Relaxed crystal structures

Mn2SnO6 (Pnma), relaxed in r2SCAN+U:
{"group": "Pbnm", "cell": {"a": 4.749, "b": 9.446, "c": 8.931}, "sites": [["Sn", "4c", 0.9682, 0.8526, 0.25], ["Mn", "8d", 0.958, 0.8682, 0.584], ["O", "4c", 0.8656, 0.2214, 0.25], ["O", "8d", 0.8342, 0.2299, 0.5706], ["O", "4c", 0.2182, 0.0392, 0.25], ["O", "8d", 0.2047, 0.0274, 0.5767]]}

MnO2 (Pnnm), relaxed in r2SCAN+U:
{"group": "Pnnm", "cell": {"a": 4.532, "b": 14.187, "c": 2.866}, "sites": [["Mn", "2a", 0, 0, 0], ["Mn", "4g", 0.4516, 0.6751, 0], ["O", "4g", 0.1599, 0.7701, 0], ["O", "4g", 0.6909, 0.564, 0], ["O", "4g", 0.7624, 0.8894, 0]]}
